Relaxed point defects in ZnHfN2 (Pna21)

Each is one defect in a periodic cell, named by the atoms that it adds and removes. Nearby atoms may have rearranged, and its site needn't be the most stable one. Unless it was free, the lattice is the bulk crystal's, which may come from another functional.

One interstitial N atom (Hf16N33Zn16, charge +2, atomic moments summing to 0.7 μB), loosely relaxed in r2SCAN+rVV10:
65
Lattice="-5.9598 -6.7671 5.2569 5.9598 -6.7671 5.2569 -5.9598 6.7671 5.2569" pbc="T T T"
N 0.4 -2.45 2.051
Hf -0.596 -0.861 2.739
N -0.465 -4.253 4.643
N -3.477 -2.583 4.629
N -3.452 0.844 4.638
N 2.524 -5.918 4.679
N -0.481 -0.794 4.822
Hf 0.554 -5.922 5.231
Hf -2.424 -4.245 5.211
Hf 3.526 -4.243 5.239
Zn -5.463 -2.555 5.227
Zn 0.54 -2.599 5.205
Zn -2.584 -0.861 5.229
Hf -5.412 0.853 5.221
Hf -2.468 2.509 5.246
Zn -5.514 4.279 5.218
N -5.554 -6.07 6.688
N 0.486 -2.632 7.225
N 0.467 -9.309 7.28
N -2.524 -7.621 7.296
N 3.494 -7.625 7.292
N 0.489 -5.979 7.289
N -2.47 -4.197 7.272
N 3.465 -4.211 7.314
N -5.534 -2.518 7.271
N -2.644 -0.906 7.256
N -5.483 0.851 7.276
N -2.559 2.538 7.286
Hf -0.643 -1.002 7.627
Hf -3.564 -9.293 7.84
Hf 2.427 -9.289 7.844
N -5.298 -5.67 7.805
Hf -0.542 -7.646 7.867
Zn 2.473 -5.938 7.858
Zn -0.458 -4.267 7.881
Hf -3.584 -2.574 7.884
Hf -6.513 -0.821 7.852
Zn -3.504 0.817 7.898
Zn -6.44 2.543 7.866
Zn -3.07 -5.892 8.035
Zn -6.645 -3.902 8.058
N -0.538 -0.907 9.663
N -0.496 -10.968 9.858
N -3.458 -9.338 9.881
N -0.483 -7.601 9.917
N -0.453 -4.234 9.918
N -3.469 -2.561 9.938
N -6.446 -0.829 9.906
N -9.363 0.834 9.864
N -3.421 -5.916 9.996
N -6.425 -4.243 10.002
N -9.453 -2.566 9.959
Zn -2.46 -7.67 10.509
Hf -2.398 -4.209 10.512
Zn -5.444 -2.499 10.509
Zn -8.446 -0.853 10.495
Zn -2.437 -0.842 10.452
Hf -5.377 -5.884 10.61
N -2.514 -7.671 12.542
N -2.479 -4.188 12.558
N -5.486 -5.965 12.709
Zn -3.307 -5.936 13.046
Zn -6.576 -4.128 13.044
Hf -3.56 -9.311 13.155
Hf -5.424 -5.93 14.966

One interstitial N atom (Hf16N33Zn16, charge -2, atomic moments summing to 0.7 μB), loosely relaxed in r2SCAN+rVV10:
65
Lattice="-5.9598 -6.7671 5.2569 5.9598 -6.7671 5.2569 -5.9598 6.7671 5.2569" pbc="T T T"
N 0.495 -2.516 2.067
Hf -0.567 -0.863 2.59
N -3.517 -2.495 4.413
N -0.461 -0.825 4.641
N -3.371 0.85 4.632
N 2.53 -5.866 4.671
N -0.493 -4.199 4.657
Hf -2.528 -4.178 5.055
Hf -5.415 -5.942 5.156
Hf 0.54 -5.86 5.188
Hf 3.558 -4.208 5.228
Zn -5.433 -2.549 5.226
Zn 0.549 -2.541 5.186
Zn -2.48 -0.89 5.186
Hf -2.408 2.522 5.228
Zn -5.392 4.219 5.283
Hf -5.28 0.729 5.365
N -3.091 -4.22 6.965
N -5.541 -5.976 7.215
N 0.526 -5.925 7.243
N 0.702 -2.512 7.181
N -2.596 -0.794 7.213
N 0.334 -9.296 7.308
N -2.53 -7.562 7.277
N 3.447 -7.577 7.259
N 3.504 -4.193 7.278
N -5.574 -2.491 7.282
N -2.493 2.573 7.273
N -5.442 0.801 7.431
Hf 2.38 -9.275 7.601
Hf -3.5 -9.263 7.832
Zn -3.573 -5.907 7.849
Zn -6.413 -4.235 7.848
Zn -6.474 2.548 7.818
Hf -0.566 -7.573 7.851
Zn 2.516 -5.897 7.861
Hf -0.668 -1.14 7.892
Hf -6.532 -0.84 7.916
Zn -3.431 0.876 7.892
Zn -0.13 -4.225 8.02
Hf -3.553 -2.461 7.967
N -1.665 -3.135 8.429
N -9.429 0.855 9.785
N -0.455 -11.02 9.901
N -3.398 -9.291 9.869
N -0.476 -7.585 9.892
N -3.425 -5.845 9.886
N -6.413 -4.288 9.917
N -9.368 -2.53 9.936
N -0.493 -0.883 9.937
N -6.482 -0.788 9.97
N -3.623 -2.504 10.13
N -0.198 -4.354 10.189
Hf -2.306 -4.16 10.292
Zn -2.451 -7.548 10.461
Hf -5.389 -5.94 10.545
Zn -5.582 -2.539 10.528
Zn -8.469 -0.772 10.496
Zn -2.497 -0.824 10.489
N -2.468 -4.179 12.436
N -2.483 -7.551 12.489
N -5.55 -6.065 12.582
Zn -3.506 -5.885 13.01
Hf -3.414 -9.239 13.122
Zn -6.457 -4.299 13.114

One interstitial Zn atom (Hf16N32Zn17, charge +2), loosely relaxed in r2SCAN+rVV10:
65
Lattice="-5.9598 -6.7671 5.2569 5.9598 -6.7671 5.2569 -5.9598 6.7671 5.2569" pbc="T T T"
N 0.469 -2.516 2.085
Hf -0.58 -0.868 2.681
N -3.496 -5.969 4.64
N 2.512 -5.901 4.609
N -3.451 0.883 4.643
N -0.46 -4.243 4.658
N -3.498 -2.549 4.675
N -0.511 -0.795 4.762
Hf -2.46 -4.277 5.104
Hf -5.441 -5.952 5.216
Hf 0.558 -5.923 5.177
Hf 3.543 -4.252 5.21
Zn 0.471 -2.55 5.234
Zn -5.503 -2.544 5.21
Zn -2.553 -0.832 5.204
Hf -5.407 0.869 5.202
Hf -2.402 2.538 5.21
Zn -5.171 4.235 5.424
N 0.479 -9.264 7.232
N 0.502 -5.967 7.245
N -2.521 -4.243 7.16
N -5.544 -2.538 7.247
N -2.519 -7.649 7.264
N 3.449 -7.617 7.289
N -5.517 -5.989 7.296
N 3.431 -4.21 7.254
N 0.35 -2.506 7.324
N -2.559 -0.867 7.253
N -5.489 0.827 7.252
N -2.497 2.573 7.273
Hf -0.553 -0.679 7.542
Zn -0.535 -4.337 7.587
Hf -3.575 -2.568 7.725
Hf -0.561 -7.623 7.84
Zn -3.474 -5.945 7.8
Zn -6.499 -4.228 7.802
Hf -6.539 -0.86 7.809
Zn -3.492 0.849 7.831
Hf -3.513 -9.297 7.914
Hf 2.405 -9.27 7.886
Zn 2.48 -5.907 7.865
Zn -6.441 2.527 7.867
Zn -1.182 -2.547 9.259
N -0.497 -0.799 9.7
N -3.424 -5.958 9.841
N -6.42 -4.17 9.831
N -9.378 -2.557 9.847
N -3.259 -2.629 9.819
N -0.448 -11.028 9.887
N -0.485 -7.577 9.899
N -6.437 -0.825 9.863
N -3.486 -9.339 9.968
N -0.514 -4.214 9.96
Hf -5.388 -5.835 10.346
Zn -2.48 -7.632 10.479
Zn -5.505 -2.515 10.47
Zn -8.419 -0.845 10.478
Hf -2.478 -4.375 10.629
Zn -2.569 -0.75 10.554
N -5.423 -5.783 12.378
N -2.553 -7.632 12.519
N -2.52 -4.216 12.673
Hf -3.578 -9.3 13.054
Zn -3.522 -5.965 13.128
Zn -6.45 -4.175 13.103

One interstitial Zn atom (Hf16N32Zn17, charge +1, atomic moments summing to 0.7 μB), loosely relaxed in r2SCAN+rVV10:
65
Lattice="-5.9598 -6.7671 5.2569 5.9598 -6.7671 5.2569 -5.9598 6.7671 5.2569" pbc="T T T"
N 0.473 -2.514 2.081
Hf -0.584 -0.858 2.642
N 2.508 -5.903 4.604
N -0.461 -4.239 4.639
N -3.508 -2.533 4.621
N -3.466 0.907 4.618
N -0.523 -0.812 4.705
Hf -2.475 -4.268 5.044
Hf -5.429 -5.942 5.215
Hf 0.551 -5.909 5.187
Hf 3.555 -4.254 5.192
Zn -5.479 -2.538 5.231
Zn 0.504 -2.542 5.178
Zn -2.564 -0.819 5.169
Hf -5.413 0.881 5.215
Hf -2.406 2.541 5.209
Zn -5.184 4.244 5.402
N -2.563 -4.278 7.085
N 3.47 -4.208 7.234
N 0.475 -2.501 7.216
N -2.591 -0.816 7.183
N 0.438 -9.259 7.257
N -2.516 -7.633 7.261
N 3.426 -7.593 7.289
N -5.511 -5.977 7.284
N 0.468 -5.91 7.254
N -5.473 -2.534 7.275
N -5.478 0.828 7.264
N -2.494 2.583 7.267
Zn -0.568 -4.224 7.555
Hf -0.596 -0.794 7.619
Hf 2.385 -9.262 7.847
Hf -0.565 -7.593 7.842
Zn -3.486 -5.939 7.806
Zn 2.46 -5.874 7.846
Zn -6.46 -4.212 7.816
Hf -3.475 -2.569 7.777
Hf -6.493 -0.867 7.825
Zn -3.488 0.863 7.817
Hf -3.508 -9.286 7.891
Zn -6.44 2.528 7.851
Zn -1.259 -2.568 9.325
N -9.37 -2.553 9.844
N -0.479 -0.829 9.808
N -0.44 -11.018 9.885
N -3.446 -9.336 9.932
N -0.474 -7.569 9.9
N -3.456 -5.986 9.854
N -6.424 -4.199 9.851
N -3.373 -2.674 9.94
N -6.42 -0.828 9.881
N -9.449 0.779 9.885
N -0.535 -4.205 10.056
Hf -5.416 -5.876 10.388
Zn -2.459 -7.635 10.474
Zn -5.473 -2.541 10.48
Zn -8.403 -0.847 10.477
Zn -2.581 -0.754 10.557
Hf -2.509 -4.41 10.675
N -5.472 -5.865 12.429
N -2.501 -7.617 12.51
N -2.54 -4.235 12.712
Hf -3.525 -9.288 13.038
Zn -3.546 -6.001 13.132
Zn -6.453 -4.197 13.1

One interstitial Hf atom (Hf17N32Zn16, charge +4), loosely relaxed in r2SCAN+rVV10:
65
Lattice="-5.9598 -6.7671 5.2569 5.9598 -6.7671 5.2569 -5.9598 6.7671 5.2569" pbc="T T T"
N 0.457 -2.533 2.01
Hf -0.586 -0.833 2.546
N -0.462 -0.728 4.61
N 2.644 -5.867 4.659
N -3.527 0.835 4.657
N -3.528 -5.955 4.765
N -0.37 -4.149 4.786
Hf 0.658 -5.895 4.914
N -3.514 -2.528 4.895
Hf -5.577 -5.893 5.025
Hf -2.425 -4.246 5.013
Zn 0.59 -2.358 5.129
Zn -5.586 -2.423 5.218
Zn -2.443 -0.792 5.246
Hf -2.425 2.465 5.189
Zn -5.522 4.167 5.2
Hf 3.532 -4.154 5.262
Hf -5.35 0.776 5.524
Hf -0.446 -7.852 7.037
Zn -3.706 -5.962 6.989
Zn -0.318 -4.16 7.003
N 0.414 -6.017 7.075
N -5.625 -5.92 7.089
N -2.388 -4.386 7.191
N 0.502 -2.462 7.201
N -2.515 2.59 7.241
N 3.408 -7.623 7.277
N 3.41 -4.198 7.33
N -5.504 -2.555 7.273
N -2.561 -0.886 7.264
N -2.462 -7.485 7.37
Hf -3.496 -2.625 7.72
N -5.497 0.718 7.683
Hf -3.516 -9.243 7.811
Zn -6.502 -4.253 7.829
Hf -0.597 -0.887 7.805
N -8.446 2.658 7.75
Zn 2.391 -5.927 7.854
Zn -3.339 0.841 7.9
Hf -6.539 -1.015 8.044
Zn -6.376 2.592 7.971
Hf 2.38 -9.161 8.107
Hf -1.659 -5.847 8.752
N -0.52 -7.381 9.75
N -3.37 -2.581 9.787
N -0.513 -10.886 9.856
N -3.429 -9.245 9.858
N -6.405 -4.332 9.872
N -0.531 -0.912 9.851
N -0.596 -4.477 10.043
N -9.477 -2.617 9.981
N -3.224 -5.743 10.097
N -6.45 -0.971 10.146
Zn -5.265 -2.791 10.36
Zn -8.565 -0.908 10.374
Hf -5.312 -5.902 10.505
Zn -2.501 -0.855 10.482
Zn -2.436 -7.701 10.676
Hf -2.42 -4.009 10.893
N -5.323 -2.76 12.424
N -5.483 -5.955 12.577
N -2.512 -7.626 12.671
Zn -6.495 -4.236 13.09
Hf -3.573 -9.309 13.175
Zn -3.514 -5.932 13.154

One interstitial Hf atom (Hf17N32Zn16, charge +3, atomic moments summing to 0.8 μB), loosely relaxed in r2SCAN+rVV10:
65
Lattice="-5.9598 -6.7671 5.2569 5.9598 -6.7671 5.2569 -5.9598 6.7671 5.2569" pbc="T T T"
N 0.459 -2.522 2.027
Hf -0.589 -0.828 2.55
N -0.465 -0.726 4.612
N 2.642 -5.878 4.667
N -3.515 0.834 4.657
N -3.522 -5.962 4.762
N -0.377 -4.144 4.777
Hf 0.65 -5.891 4.929
N -3.515 -2.53 4.874
Hf -5.561 -5.897 5.029
Hf -2.429 -4.252 5.013
Zn 0.596 -2.352 5.112
Zn -5.586 -2.414 5.216
Zn -2.451 -0.796 5.241
Hf -2.426 2.469 5.183
Zn -5.532 4.147 5.219
Hf 3.537 -4.165 5.268
Hf -5.348 0.785 5.53
Zn -0.303 -4.126 6.988
Hf -0.47 -7.828 7.073
Zn -3.715 -5.966 7.07
N 0.404 -5.981 7.084
N -5.635 -5.914 7.089
N -2.386 -4.369 7.17
N 0.518 -2.433 7.185
N -2.513 2.573 7.235
N 3.404 -7.614 7.281
N -2.496 -7.522 7.337
N 3.41 -4.195 7.333
N -5.503 -2.554 7.278
N -2.56 -0.887 7.262
Hf -3.495 -2.625 7.723
N -5.489 0.727 7.69
N -8.454 2.642 7.724
Hf -3.519 -9.262 7.818
Zn -6.502 -4.247 7.838
Hf -0.596 -0.884 7.815
Zn 2.377 -5.924 7.855
Zn -3.346 0.837 7.906
Zn -6.391 2.588 7.948
Hf -6.535 -1.007 8.046
Hf 2.383 -9.176 8.085
Hf -1.573 -5.816 8.715
N -0.498 -7.396 9.762
N -3.378 -2.575 9.785
N -0.508 -10.894 9.863
N -3.422 -9.263 9.865
N -6.405 -4.328 9.873
N -0.524 -0.914 9.858
N -3.26 -5.811 10.04
N -9.481 -2.618 9.969
N -0.577 -4.452 10.106
N -6.446 -0.962 10.157
Zn -5.275 -2.78 10.374
Zn -8.57 -0.916 10.395
Hf -5.308 -5.904 10.515
Zn -2.495 -0.868 10.487
Zn -2.43 -7.678 10.63
Hf -2.458 -4.067 10.845
N -5.336 -2.753 12.432
N -5.484 -5.956 12.595
N -2.498 -7.624 12.651
Zn -6.495 -4.233 13.095
Hf -3.562 -9.296 13.168
Zn -3.508 -5.939 13.154

N in place of one Zn atom (Hf16N33Zn15, charge +1), loosely relaxed in r2SCAN+rVV10:
64
Lattice="-5.9598 -6.7671 5.2569 5.9598 -6.7671 5.2569 -5.9598 6.7671 5.2569" pbc="T T T"
N 0.476 -2.521 2.043
Hf -0.538 -0.857 2.617
N -0.362 -4.289 4.634
N -3.431 0.873 4.647
N -3.427 -5.945 4.674
N 2.563 -5.905 4.656
N -3.168 -2.597 4.694
N -0.427 -0.777 4.68
Hf 0.572 -6.005 5.141
Hf -5.367 -5.902 5.194
Hf -2.313 -4.298 5.243
Zn 0.487 -2.541 5.239
Zn -2.452 -0.809 5.214
Hf -5.407 0.926 5.241
Hf -2.427 2.537 5.235
Hf 3.478 -4.221 5.278
Zn -5.466 4.259 5.256
N -5.659 -2.902 5.487
N -5.661 -2.756 6.842
N -5.455 -5.967 7.23
N 0.466 -5.964 7.21
N 0.498 -9.24 7.303
N -2.488 -7.623 7.275
N 3.458 -7.643 7.28
N -2.463 -4.19 7.306
N 3.383 -4.207 7.305
N 0.452 -2.497 7.288
N -2.542 -0.864 7.272
N -5.485 0.815 7.301
N -2.458 2.566 7.32
Hf -3.561 -2.543 7.682
Hf -6.538 -0.896 7.665
Zn -6.475 2.553 7.85
Hf -3.521 -9.279 7.867
Hf 2.464 -9.299 7.949
Hf -0.548 -7.592 7.943
Zn 2.437 -5.969 7.861
Zn -3.468 -5.935 7.863
Zn -6.554 -4.376 7.889
Zn -0.45 -4.239 7.861
Hf -0.584 -0.848 7.864
Zn -3.467 0.85 7.87
N -3.503 -2.526 9.731
N -6.432 -0.906 9.709
N -3.457 -9.319 9.931
N -3.48 -5.863 9.899
N -6.421 -4.229 9.89
N -0.464 -4.172 9.902
N -9.43 -2.558 9.937
N -0.488 -0.775 9.915
N -0.586 -7.403 9.97
N -0.37 -10.748 10.235
Hf -2.445 -4.181 10.404
Zn -2.535 -7.555 10.481
Hf -5.398 -5.873 10.548
Zn -5.442 -2.53 10.5
Zn -8.379 -0.869 10.476
Zn -2.503 -0.878 10.494
N -2.546 -7.588 12.542
N -2.509 -4.182 12.474
N -5.518 -5.876 12.649
Hf -3.564 -9.266 13.143
Zn -3.468 -5.877 13.131
Zn -6.432 -4.115 13.082

N in place of one Zn atom (Hf16N33Zn15, charge +3), loosely relaxed in r2SCAN+rVV10:
64
Lattice="-5.9598 -6.7671 5.2569 5.9598 -6.7671 5.2569 -5.9598 6.7671 5.2569" pbc="T T T"
N 0.44 -2.518 2.012
Hf -0.526 -0.816 2.54
N -0.413 -0.764 4.613
N -3.449 -5.937 4.674
N 2.515 -5.905 4.668
N -0.349 -4.321 4.663
N -3.244 -2.6 4.701
N -3.422 0.857 4.677
Hf -5.366 -5.749 5.206
Hf -2.319 -4.29 5.224
Hf 3.47 -4.216 5.216
Zn 0.424 -2.54 5.249
Zn -2.404 -0.852 5.217
Hf -5.358 0.773 5.171
Hf -2.429 2.534 5.248
Zn -5.484 4.251 5.236
Hf 0.585 -5.98 5.337
N -6.037 -2.511 5.483
N -5.65 -2.503 6.807
N -5.425 -5.878 7.224
N -5.467 0.806 7.198
N -2.489 -7.654 7.308
N 3.459 -7.637 7.271
N -2.437 -4.189 7.287
N 3.404 -4.205 7.254
N 0.457 -2.501 7.313
N -2.496 -0.859 7.272
N -2.477 2.556 7.333
N 0.449 -6.071 7.454
Hf -3.542 -2.53 7.646
Hf -3.569 -9.299 7.837
Zn -3.427 -5.916 7.835
Hf -6.551 -0.782 7.836
Hf 2.494 -9.306 7.933
Hf -0.557 -7.787 7.906
Zn 2.495 -5.97 7.881
Zn -6.554 -4.314 7.851
Zn -0.459 -4.24 7.891
Hf -0.55 -0.82 7.894
Zn -3.481 0.817 7.877
Zn -6.44 2.538 7.853
N -3.463 -2.539 9.703
N -3.514 -9.346 9.912
N -3.417 -5.891 9.893
N -0.407 -4.299 9.933
N -6.432 -4.194 9.855
N -6.423 -0.831 9.857
N -9.431 -2.566 9.952
N -0.46 -0.678 9.957
N -0.233 -8.113 10.088
N -0.376 -10.479 10.165
Hf -2.402 -4.191 10.411
Zn -5.392 -2.527 10.417
Hf -5.399 -5.853 10.473
Zn -8.43 -0.857 10.502
Zn -2.5 -0.866 10.478
Zn -2.88 -7.62 10.604
N -2.472 -4.189 12.479
N -5.428 -2.529 12.465
N -2.533 -7.591 12.551
N -5.498 -5.868 12.571
Zn -6.451 -4.15 12.917
Zn -3.479 -5.853 13.129
Hf -3.558 -9.285 13.16

N in place of one Zn atom (Hf16N33Zn15, charge -1), loosely relaxed in r2SCAN+rVV10:
64
Lattice="-5.9598 -6.7671 5.2569 5.9598 -6.7671 5.2569 -5.9598 6.7671 5.2569" pbc="T T T"
N 0.446 -2.551 2.03
Hf -0.584 -0.875 2.579
N -3.447 -5.914 4.622
N -0.425 -4.219 4.647
N -0.459 -0.833 4.624
N 2.586 -5.922 4.678
N -3.401 0.905 4.711
N -3.291 -2.594 4.772
Hf -5.408 -5.914 5.239
Hf 0.615 -5.866 5.194
Hf 3.588 -4.241 5.25
Zn -2.451 -0.837 5.243
Hf -2.399 2.566 5.238
Zn -5.458 4.192 5.239
Hf -2.378 -4.289 5.267
Zn 0.469 -2.53 5.258
Hf -5.328 0.805 5.393
N 0.519 -5.923 7.215
N -2.575 -7.667 7.27
N 3.384 -7.669 7.331
N -5.491 -5.957 7.301
N -2.484 -4.259 7.323
N 3.461 -4.228 7.309
N 0.436 -2.559 7.308
N -2.504 -0.836 7.288
N -2.52 2.564 7.289
N -5.487 0.762 7.443
Hf -0.506 -7.716 7.463
N -5.565 -2.462 7.465
Hf -3.563 -2.53 7.734
Zn -6.448 -4.215 7.814
Hf -3.562 -9.315 7.892
Zn -3.476 -5.954 7.88
Zn 2.468 -5.933 7.903
Zn -0.492 -4.297 7.902
Hf -0.563 -0.882 7.904
Zn -3.421 0.832 7.916
Zn -6.504 2.546 7.878
Hf 2.353 -9.307 8.011
Hf -6.561 -0.878 8.068
N 0.511 -7.686 9.424
N -0.733 -7.452 9.687
N -3.393 -2.562 9.804
N -0.494 -11.116 9.877
N -3.466 -9.328 9.95
N -3.445 -5.895 9.933
N -6.424 -4.274 9.882
N -9.437 -2.56 9.882
N -0.406 -4.342 9.97
N -0.476 -0.867 9.961
N -6.457 -0.825 10.18
Zn -5.349 -2.643 10.394
Hf -5.42 -5.921 10.479
Hf -2.407 -4.223 10.474
Zn -2.488 -0.883 10.529
Zn -8.564 -0.84 10.512
Zn -2.68 -7.608 10.582
N -5.482 -2.693 12.415
N -5.481 -6.005 12.528
N -2.525 -4.16 12.536
N -2.52 -7.627 12.573
Hf -3.548 -9.32 13.098
Zn -3.494 -5.888 13.111
Zn -6.463 -4.278 13.153

N in place of one Zn atom (Hf16N33Zn15, charge -3), loosely relaxed in r2SCAN+rVV10:
64
Lattice="-5.9598 -6.7671 5.2569 5.9598 -6.7671 5.2569 -5.9598 6.7671 5.2569" pbc="T T T"
N 0.47 -2.531 2.062
Hf -0.558 -0.877 2.632
N -3.192 -2.632 4.533
N -3.41 -5.942 4.644
N -3.339 0.865 4.644
N 2.529 -5.992 4.67
N -0.39 -4.316 4.667
N -0.489 -0.846 4.681
Hf 0.568 -6.017 5.226
Hf -5.397 -5.915 5.216
Hf -2.367 -4.29 5.235
Hf 3.532 -4.284 5.213
Zn 0.48 -2.574 5.222
Zn -2.531 -0.906 5.245
Hf -5.333 0.905 5.239
Hf -2.416 2.548 5.258
Zn -5.422 4.277 5.27
N 0.498 -9.303 7.293
N -2.466 -7.669 7.279
N 3.463 -7.671 7.264
N -5.51 -5.98 7.268
N 0.507 -6.022 7.3
N -2.452 -4.282 7.308
N 3.463 -4.247 7.276
N 0.481 -2.549 7.265
N -2.494 -0.894 7.304
N -5.404 0.836 7.288
N -2.49 2.535 7.31
N -5.406 -2.623 7.483
Hf -6.436 -0.936 7.647
Hf 2.484 -9.391 7.804
Hf -3.515 -9.306 7.844
Zn -3.488 -5.992 7.837
Zn -6.445 -4.243 7.839
Zn 2.513 -5.986 7.872
Zn -0.442 -4.273 7.886
Hf -3.484 -2.601 7.906
Hf -0.534 -0.885 7.866
Zn -3.442 0.8 7.883
Zn -6.427 2.499 7.873
Hf -0.518 -7.64 8.076
N -3.681 -5.864 9.84
N -6.417 -0.853 9.759
N -0.551 -11.169 9.879
N -3.484 -9.36 9.883
N -1.197 -6.748 9.872
N -6.459 -4.193 9.919
N -0.349 -4.103 9.896
N -9.391 -2.538 9.931
N -0.456 -0.839 9.905
N -3.359 -2.684 9.975
N -0.024 -7.768 10.135
Hf -2.307 -4.432 10.416
Zn -2.839 -7.577 10.533
Hf -5.522 -5.879 10.525
Zn -5.426 -2.531 10.476
Zn -2.441 -0.923 10.487
Zn -8.341 -0.844 10.489
N -2.527 -7.706 12.534
N -2.424 -4.329 12.464
N -5.462 -5.968 12.582
Hf -3.526 -9.346 13.135
Zn -3.441 -5.982 13.132
Zn -6.407 -4.192 13.176

N in place of one Zn atom (Hf16N33Zn15, charge +2, atomic moments summing to 0.7 μB), loosely relaxed in r2SCAN+rVV10:
64
Lattice="-5.9598 -6.7671 5.2569 5.9598 -6.7671 5.2569 -5.9598 6.7671 5.2569" pbc="T T T"
N 0.444 -2.518 2.018
Hf -0.526 -0.813 2.544
N -0.41 -0.765 4.615
N -3.448 -5.926 4.67
N 2.523 -5.9 4.669
N -0.348 -4.319 4.664
N -3.239 -2.59 4.692
N -3.429 0.858 4.68
Hf -5.373 -5.745 5.2
Hf -2.324 -4.281 5.22
Hf 3.477 -4.206 5.246
Zn 0.452 -2.534 5.246
Zn -2.401 -0.838 5.214
Hf -5.369 0.749 5.177
Hf -2.425 2.534 5.241
Zn -5.481 4.24 5.239
Hf 0.586 -5.987 5.323
N -6.036 -2.527 5.457
N -5.667 -2.514 6.831
N -5.434 -5.877 7.224
N -5.467 0.798 7.203
N -2.493 -7.655 7.302
N 3.459 -7.634 7.27
N -2.446 -4.195 7.279
N 3.399 -4.2 7.283
N 0.444 -2.503 7.311
N -2.506 -0.857 7.267
N -2.473 2.563 7.322
N 0.448 -6.067 7.434
Hf -3.558 -2.534 7.627
Zn -3.438 -5.922 7.838
Zn -6.52 -4.256 7.841
Hf -6.563 -0.806 7.822
Hf -3.562 -9.301 7.851
Hf 2.491 -9.303 7.93
Hf -0.556 -7.782 7.923
Zn 2.49 -5.963 7.885
Zn -0.464 -4.245 7.888
Hf -0.562 -0.823 7.893
Zn -3.484 0.828 7.875
Zn -6.437 2.53 7.851
N -3.473 -2.538 9.693
N -3.5 -9.333 9.924
N -3.406 -5.899 9.898
N -0.415 -4.312 9.93
N -6.421 -4.213 9.858
N -9.433 -2.564 9.942
N -6.425 -0.84 9.85
N -0.463 -0.694 9.952
N -0.383 -10.543 10.123
N -0.359 -8.063 10.091
Hf -2.409 -4.188 10.404
Zn -5.401 -2.536 10.431
Zn -2.667 -7.621 10.549
Hf -5.383 -5.864 10.492
Zn -8.433 -0.854 10.5
Zn -2.5 -0.866 10.472
N -2.476 -4.185 12.475
N -5.433 -2.526 12.473
N -2.548 -7.583 12.555
N -5.508 -5.867 12.587
Zn -6.448 -4.139 13.03
Zn -3.483 -5.857 13.125
Hf -3.566 -9.273 13.15

N in place of one Zn atom (Hf16N33Zn15, charge -2, atomic moments summing to 0.7 μB), loosely relaxed in r2SCAN+rVV10:
64
Lattice="-5.9598 -6.7671 5.2569 5.9598 -6.7671 5.2569 -5.9598 6.7671 5.2569" pbc="T T T"
N 0.45 -2.554 2.037
Hf -0.584 -0.891 2.594
N -3.444 -5.939 4.631
N -0.4 -4.264 4.641
N -0.451 -0.841 4.635
N 2.576 -5.952 4.668
N -3.367 0.909 4.675
N -3.197 -2.626 4.776
Hf -5.404 -5.922 5.244
Hf 0.616 -5.916 5.202
Hf 3.572 -4.261 5.231
Zn 0.479 -2.555 5.247
Zn -2.465 -0.832 5.243
Hf -2.388 2.563 5.244
Zn -5.458 4.198 5.246
Hf -2.352 -4.327 5.279
Hf -5.337 0.828 5.311
N 0.511 -5.937 7.232
N -2.543 -7.674 7.279
N 3.391 -7.689 7.323
N -5.495 -5.978 7.306
N -2.482 -4.283 7.334
N 3.464 -4.235 7.289
N 0.439 -2.553 7.296
N -2.499 -0.836 7.286
N -2.505 2.555 7.295
N -5.541 -2.507 7.44
N -5.473 0.774 7.363
Hf -0.496 -7.682 7.717
Hf -3.555 -2.543 7.717
Zn -6.446 -4.225 7.822
Hf -3.548 -9.318 7.879
Zn -3.474 -5.98 7.891
Zn 2.483 -5.948 7.892
Zn -0.492 -4.279 7.905
Hf -6.541 -0.891 7.948
Hf -0.559 -0.876 7.891
Zn -3.442 0.833 7.896
Zn -6.501 2.524 7.863
Hf 2.359 -9.317 8.036
N 0.501 -7.801 9.608
N -0.816 -7.314 9.779
N -3.409 -2.571 9.793
N -0.509 -11.148 9.872
N -3.481 -9.354 9.928
N -3.465 -5.903 9.935
N -6.413 -4.262 9.889
N -0.429 -4.271 9.946
N -9.431 -2.566 9.893
N -0.472 -0.864 9.947
N -6.45 -0.826 10.026
Zn -5.377 -2.595 10.425
Hf -5.421 -5.92 10.484
Hf -2.417 -4.23 10.463
Zn -8.483 -0.856 10.511
Zn -2.482 -0.905 10.517
Zn -2.64 -7.634 10.554
N -5.479 -2.635 12.439
N -5.478 -5.992 12.534
N -2.534 -4.171 12.532
N -2.545 -7.651 12.569
Hf -3.55 -9.333 13.105
Zn -3.485 -5.916 13.118
Zn -6.437 -4.246 13.153
